Relaxed structures: Mg2AsCl

The amount of Se in strained Mg2AsCl was varied, by putting it in place of one Cl atom in cells of 36 and 16 atoms. In each cell the atoms and the lattice normal to the strained plane relaxed.

Se substituting for Cl in Mg2AsCl (P3m1), under -1.2% of biaxial strain in the (0001) plane (on the ordered crystal's own axes), 11.1% Se, relaxed in PBEsol (VASP):
{"group": "R3m", "cell": {"a": 11.951, "c": 19.767}, "sites": [["As", "9b", 0.2202, 0.4404, 0.1887], ["As", "9b", 0.2215, 0.4431, 0.5107], ["As", "9b", 0.2216, 0.4431, 0.8421], ["Cl", "3a", 0, 0, 0.6657], ["Cl", "3a", 0, 0, 0.9935], ["Cl", "18c", 0.0002, 0.3223, 0.9977], ["Mg", "3a", 0, 0, 0.1175], ["Mg", "3a", 0, 0, 0.4614], ["Mg", "3a", 0, 0, 0.7874], ["Mg", "9b", 0.1028, 0.2057, 0.253], ["Mg", "9b", 0.1045, 0.5522, 0.2529], ["Mg", "9b", 0.1095, 0.5548, 0.5808], ["Mg", "18c", 0.0069, 0.3364, 0.1208], ["Se", "3a", 0, 0, 0.3332]]}

Se substituting for Cl in Mg2AsCl (P3m1), under -1.2% of biaxial strain in the (0001) plane (on the ordered crystal's own axes), 25% Se, relaxed in PBEsol (VASP):
16
Lattice="3.9836 0.0377 6.6675 -3.9836 0.0377 6.6675 -3.9836 -6.8998 -0.0387" pbc="T T T"
As -3.984 -4.561 2.827
As -1.985 -1.165 3.093
Mg -3.984 -6.82 4.187
Mg -2.083 -3.469 4.265
Se -3.984 -6.794 6.691
Cl -5.844 -3.373 6.704
Cl -2.124 -3.373 6.704
Cl -3.984 -0.058 6.748
Mg -5.843 -5.742 8.214
Mg -2.125 -5.742 8.214
Mg 0 -2.091 8.181
Mg -3.984 -2.27 8.301
As -1.998 -1.127 9.761
As -3.984 -4.531 9.856
Mg -1.901 -3.431 10.933
Mg 0 0.003 10.989
